Relaxed point defects in TaMg2Cu3O6 (C2/m)

Each is one defect in a periodic cell, named by the atoms that it adds and removes. Nearby atoms may have rearranged, and its site needn't be the most stable one. Unless it was free, the lattice is the bulk crystal's, which may come from another functional.

Mg in place of one Ta atom (Cu48Mg33O96Ta15, charge -3), relaxed in r2SCAN:
192
Lattice="-10.6809 -9.2387 0.0003 10.6809 -9.2387 -0.0003 -8.906 0 11.4525" pbc="T T T"
Mg -0.001 -15.497 -0.001
Ta -2.66 -13.883 0.014
Mg -5.341 -12.318 -0.001
Mg -0.001 -12.328 0
Mg 5.339 -12.318 0
Mg 2.678 -10.78 0
Mg -8.099 -10.727 0.001
Ta -5.368 -9.238 0.017
Ta -0.001 -9.238 -0.001
Mg -8.099 -7.749 0
Mg 2.678 -7.697 0
Mg 8.097 -7.75 -0.001
Mg 5.339 -6.159 0
Mg -0.001 -6.149 0
Ta -2.66 -4.594 0.014
Mg -0.001 -2.98 0
Mg -0.001 0 0
O -3.541 -15.339 1.023
O -0.955 -13.843 1.024
O 4.385 -13.844 1.025
O -3.532 -12.364 1.022
O 1.818 -12.36 1.019
O -6.185 -10.735 1.025
O -0.853 -10.722 1.028
O 4.475 -10.716 1.027
O -3.615 -9.238 1.024
O 1.707 -9.238 1.028
O -0.853 -7.754 1.028
O 4.476 -7.76 1.027
O -6.184 -7.741 1.025
O -3.532 -6.113 1.022
O 1.818 -6.117 1.019
O -0.955 -4.634 1.023
O 4.385 -4.633 1.025
O -3.541 -3.138 1.023
O -0.911 -16.897 1.051
O 1.84 -15.293 1.065
O -8.866 -9.238 1.05
O 7 -9.238 1.055
O 1.841 -3.183 1.064
O -0.912 -1.58 1.051
Cu -0.905 -16.92 2.839
Cu -8.872 -9.238 2.839
Cu -0.906 -1.557 2.839
Cu -3.544 -15.414 2.857
Cu -6.232 -13.875 2.859
Cu -0.887 -13.896 2.857
Cu -8.913 -12.296 2.886
Cu -3.565 -12.326 2.855
Cu 1.784 -12.322 2.852
Cu -6.253 -10.774 2.857
Cu -0.894 -10.777 2.862
Cu 4.445 -10.768 2.862
Cu -3.569 -9.238 2.861
Cu 1.781 -9.238 2.861
Cu 7.142 -9.239 2.875
Cu -6.253 -7.703 2.857
Cu -0.894 -7.7 2.861
Cu 4.446 -7.709 2.862
Cu -8.913 -6.18 2.886
Cu -3.566 -6.151 2.855
Cu 1.784 -6.155 2.852
Cu -6.233 -4.602 2.859
Cu -0.887 -4.581 2.857
Cu -3.544 -3.063 2.857
O -3.597 -15.346 4.7
O -6.168 -13.86 4.7
O -0.827 -13.868 4.699
O -8.934 -12.365 4.722
O -3.6 -12.375 4.695
O 1.742 -12.375 4.692
O -11.602 -10.726 4.699
O -6.265 -10.732 4.701
O -0.934 -10.721 4.697
O 4.41 -10.721 4.7
O -14.184 -9.239 4.711
O -8.843 -9.238 4.701
O -3.492 -9.238 4.702
O 1.844 -9.239 4.697
O -11.602 -7.751 4.699
O -0.934 -7.757 4.697
O 4.41 -7.756 4.7
O -6.265 -7.745 4.701
O -8.934 -6.112 4.722
O -3.6 -6.102 4.695
O 1.742 -6.102 4.692
O -6.168 -4.617 4.7
O -0.827 -4.609 4.699
O -3.597 -3.131 4.7
Mg -4.454 -16.942 5.726
Mg -7.126 -15.405 5.723
Mg -1.781 -15.406 5.728
Ta -4.454 -13.863 5.726
Mg -7.122 -12.322 5.737
Mg -1.786 -12.322 5.715
Mg -9.795 -10.775 5.731
Mg -4.454 -10.778 5.725
Mg 0.887 -10.775 5.721
Ta -12.454 -9.238 5.697
Ta -7.133 -9.238 5.698
Mg -9.795 -7.702 5.731
Mg -4.454 -7.699 5.726
Mg 0.887 -7.702 5.721
Mg -7.122 -6.155 5.737
Mg -1.786 -6.155 5.714
Ta -9.794 -4.619 5.727
Ta -4.454 -4.614 5.726
Ta 0.887 -4.619 5.726
Mg -7.126 -3.072 5.723
Mg -1.781 -3.072 5.728
Mg -4.454 -1.535 5.726
Ta -1.775 -9.238 5.753
Ta 3.546 -9.239 5.754
O 0.026 -12.365 6.73
O -5.415 -9.238 6.748
O 5.276 -9.238 6.74
O 0.026 -6.112 6.73
O -5.311 -15.346 6.752
O -8.081 -13.868 6.753
O -2.739 -13.86 6.751
O -10.65 -12.375 6.76
O -5.308 -12.375 6.756
O -13.318 -10.721 6.751
O -7.973 -10.72 6.754
O -2.643 -10.732 6.75
O 2.694 -10.726 6.753
O -10.752 -9.238 6.754
O -0.065 -9.238 6.751
O -13.317 -7.756 6.751
O -7.973 -7.757 6.754
O 2.694 -7.751 6.752
O -2.643 -7.745 6.75
O -10.65 -6.102 6.76
O -5.308 -6.102 6.756
O -8.081 -4.609 6.753
O -2.74 -4.617 6.751
O -5.311 -3.131 6.752
Cu -8.001 -16.919 8.613
Cu -5.365 -15.415 8.594
Cu -8.021 -13.897 8.595
Cu -2.676 -13.875 8.593
Cu -10.691 -12.322 8.6
Cu -5.342 -12.326 8.597
Cu 0.006 -12.296 8.566
Cu -13.353 -10.768 8.59
Cu -8.014 -10.777 8.59
Cu -2.655 -10.773 8.594
Cu -16.051 -9.239 8.576
Cu -10.691 -9.238 8.59
Cu -5.341 -9.238 8.59
Cu -0.038 -9.238 8.612
Cu -13.353 -7.709 8.59
Cu -8.014 -7.7 8.59
Cu -2.655 -7.704 8.594
Cu -10.691 -6.155 8.6
Cu -5.342 -6.151 8.597
Cu 0.005 -6.18 8.566
Cu -8.021 -4.58 8.595
Cu -2.676 -4.602 8.593
Cu -5.365 -3.062 8.594
Cu -8.001 -1.558 8.613
O -7.996 -16.897 10.401
O -10.748 -15.293 10.388
O -5.367 -15.339 10.429
O -13.292 -13.844 10.426
O -7.953 -13.843 10.429
O -10.725 -12.36 10.433
O -5.376 -12.365 10.429
O -13.383 -10.717 10.424
O -8.055 -10.723 10.423
O -2.723 -10.736 10.427
O -15.908 -9.238 10.396
O -10.615 -9.239 10.422
O -5.293 -9.238 10.426
O -0.042 -9.238 10.401
O -13.383 -7.76 10.424
O -8.055 -7.754 10.423
O -2.723 -7.742 10.427
O -10.726 -6.117 10.433
O -5.376 -6.112 10.429
O -13.293 -4.633 10.426
O -7.953 -4.634 10.429
O -10.748 -3.184 10.388
O -5.366 -3.138 10.429
O -7.996 -1.581 10.401
Ta -6.248 -13.883 11.439
Ta -3.541 -9.238 11.434
Ta -6.248 -4.594 11.439
Mg -11.586 -10.78 11.451
Mg -0.809 -10.728 11.451
Mg -11.586 -7.697 11.451
Mg -14.247 -6.159 11.451

One Cu vacancy (Cu47Mg32O96Ta16, charge -1), loosely relaxed in r2SCAN:
191
Lattice="-10.6809 -9.2387 0.0003 10.6809 -9.2387 -0.0003 -8.906 0 11.4525" pbc="T T T"
Mg -0.011 -15.388 0.03
Ta 2.669 -13.858 0.009
Mg -0.011 -12.328 0.03
Mg -8.007 -10.781 0.004
Ta -5.339 -9.241 0.003
Ta 0.001 -9.24 -0.001
Ta 5.342 -9.236 0.002
Mg 2.674 -7.697 0.004
Ta 0.001 0.001 -0.001
Ta -2.606 -13.858 0.107
O -0.86 -17.007 1.033
O -3.542 -15.364 1.038
O 1.829 -15.352 1.028
O -0.954 -13.858 1.006
O 4.394 -13.858 1.025
O -3.542 -12.352 1.038
O 1.83 -12.364 1.028
O -6.192 -10.728 1.024
O -0.86 -10.709 1.033
O 4.487 -10.726 1.028
O -8.965 -9.242 1.026
O -3.626 -9.232 1.027
O 1.716 -9.235 1.026
O 7.055 -9.245 1.026
O -6.194 -7.752 1.029
O -0.854 -7.746 1.025
O 4.489 -7.75 1.024
O -3.521 -6.101 1.022
O 1.814 -6.101 1.03
O -0.958 -4.619 1.025
O 4.377 -4.619 1.029
O -3.52 -3.137 1.022
O 1.815 -3.138 1.03
O -0.854 -1.492 1.025
Cu -0.89 -17.037 2.864
Cu -3.632 -15.44 2.866
Cu -6.229 -13.858 2.864
Cu -8.904 -12.323 2.868
Cu -3.632 -12.276 2.866
Cu 1.85 -12.274 2.861
Cu -6.221 -10.784 2.861
Cu 4.437 -10.784 2.866
Cu -0.89 -10.679 2.864
Cu -8.905 -9.238 2.864
Cu -3.559 -9.237 2.864
Cu 1.776 -9.238 2.864
Cu 7.121 -9.24 2.864
Cu -6.243 -7.693 2.866
Cu -0.891 -7.704 2.864
Cu 4.46 -7.694 2.861
Cu -8.832 -6.203 2.862
Cu -3.56 -6.154 2.86
Cu 1.777 -6.154 2.868
Cu -6.233 -4.619 2.864
Cu -0.891 -4.619 2.864
Cu -3.559 -3.085 2.86
Cu -0.891 -1.535 2.864
O -3.612 -15.352 4.699
O -6.177 -13.858 4.702
O -0.829 -13.858 4.721
O -8.943 -12.376 4.705
O -3.612 -12.364 4.699
O 1.759 -12.352 4.689
O -11.61 -10.731 4.702
O -6.27 -10.725 4.699
O -0.923 -10.709 4.694
O 4.408 -10.728 4.703
O -14.18 -9.242 4.702
O -8.838 -9.245 4.701
O -3.499 -9.235 4.701
O 1.843 -9.232 4.701
O -11.604 -7.768 4.694
O 4.411 -7.752 4.698
O -6.272 -7.749 4.703
O -0.929 -7.746 4.702
O -8.922 -6.125 4.689
O -3.598 -6.1 4.697
O 1.738 -6.101 4.705
O -6.159 -4.619 4.699
O -0.825 -4.619 4.702
O -3.598 -3.138 4.697
Ta 0.823 -13.858 5.62
Mg -4.455 -16.937 5.731
Mg -7.125 -15.396 5.73
Mg -1.772 -15.387 5.697
Ta -9.799 -13.858 5.743
Ta -4.452 -13.858 5.719
Mg -7.126 -12.319 5.73
Mg -1.772 -12.328 5.697
Mg -9.796 -10.78 5.732
Mg -4.455 -10.778 5.731
Mg 0.891 -10.781 5.733
Ta -12.465 -9.238 5.728
Ta -7.125 -9.236 5.725
Ta -1.784 -9.239 5.728
Ta 3.556 -9.241 5.724
Mg -9.79 -7.696 5.734
Mg -4.457 -7.696 5.724
Mg 0.885 -7.697 5.732
Mg -1.787 -6.156 5.73
Mg -7.143 -6.141 5.749
Ta -4.458 -4.619 5.734
Mg -7.143 -3.097 5.749
Mg -1.787 -3.082 5.73
Mg -4.457 -1.542 5.724
O -2.751 -13.858 6.747
O 0.043 -12.362 6.74
O -13.324 -10.727 6.75
O -2.636 -10.727 6.749
O -13.316 -7.749 6.749
O -2.643 -7.749 6.75
O -10.638 -6.115 6.74
O -8.098 -4.619 6.743
O -5.314 -15.34 6.754
O -8.084 -13.858 6.762
O -10.653 -12.373 6.766
O -5.314 -12.375 6.754
O -7.979 -10.724 6.757
O 2.704 -10.713 6.762
O -10.752 -9.245 6.755
O -5.41 -9.24 6.753
O -0.071 -9.232 6.755
O 5.271 -9.237 6.753
O -7.977 -7.764 6.762
O 2.703 -7.752 6.757
O -5.307 -6.107 6.755
O 0.027 -6.104 6.766
O -2.743 -4.619 6.763
O -5.307 -3.131 6.755
Cu -8.019 -16.936 8.594
Cu -5.345 -15.39 8.59
Cu -8.024 -13.858 8.6
Cu -2.665 -13.858 8.581
Cu -10.709 -12.319 8.607
Cu -5.344 -12.326 8.59
Cu 0.02 -12.319 8.572
Cu -13.353 -10.779 8.585
Cu -8.019 -10.78 8.594
Cu -2.67 -10.78 8.586
Cu -16.025 -9.235 8.59
Cu -10.685 -9.238 8.59
Cu -5.345 -9.242 8.59
Cu -0.004 -9.238 8.59
Cu -13.35 -7.697 8.586
Cu -8.017 -7.699 8.595
Cu -2.672 -7.699 8.584
Cu -10.661 -6.158 8.573
Cu -5.345 -6.155 8.59
Cu -0.028 -6.158 8.607
Cu -8.036 -4.619 8.57
Cu -2.653 -4.619 8.609
Cu -5.344 -3.084 8.59
Cu -8.017 -1.54 8.596
O -8.053 -16.989 10.431
O -10.732 -15.354 10.44
O -5.375 -15.34 10.426
O -13.272 -13.858 10.437
O -7.938 -13.858 10.433
O -10.732 -12.362 10.44
O -5.374 -12.376 10.426
O -13.393 -10.713 10.418
O -8.053 -10.728 10.431
O -2.711 -10.725 10.423
O -15.959 -9.238 10.427
O -10.618 -9.233 10.425
O -5.279 -9.24 10.426
O 0.063 -9.245 10.425
O -13.391 -7.753 10.423
O -8.046 -7.75 10.43
O -2.712 -7.765 10.418
O -10.717 -6.104 10.414
O -5.382 -6.107 10.425
O -13.286 -4.619 10.418
O -7.946 -4.62 10.416
O -10.716 -3.135 10.414
O -5.382 -3.132 10.425
O -8.046 -1.489 10.43
Mg -14.227 -12.336 11.431
Mg -3.563 -12.32 11.45
Mg -11.58 -10.781 11.447
Mg -6.234 -10.778 11.448
Mg -0.893 -10.78 11.448
Mg -16.915 -7.699 11.448
Mg -11.574 -7.697 11.448
Mg -0.899 -7.696 11.447
Mg -14.244 -6.158 11.45
Mg -8.902 -6.156 11.449
Mg -3.546 -6.141 11.43
Ta -11.571 -4.619 11.438
Ta -6.231 -4.619 11.446
Mg -8.902 -3.082 11.449
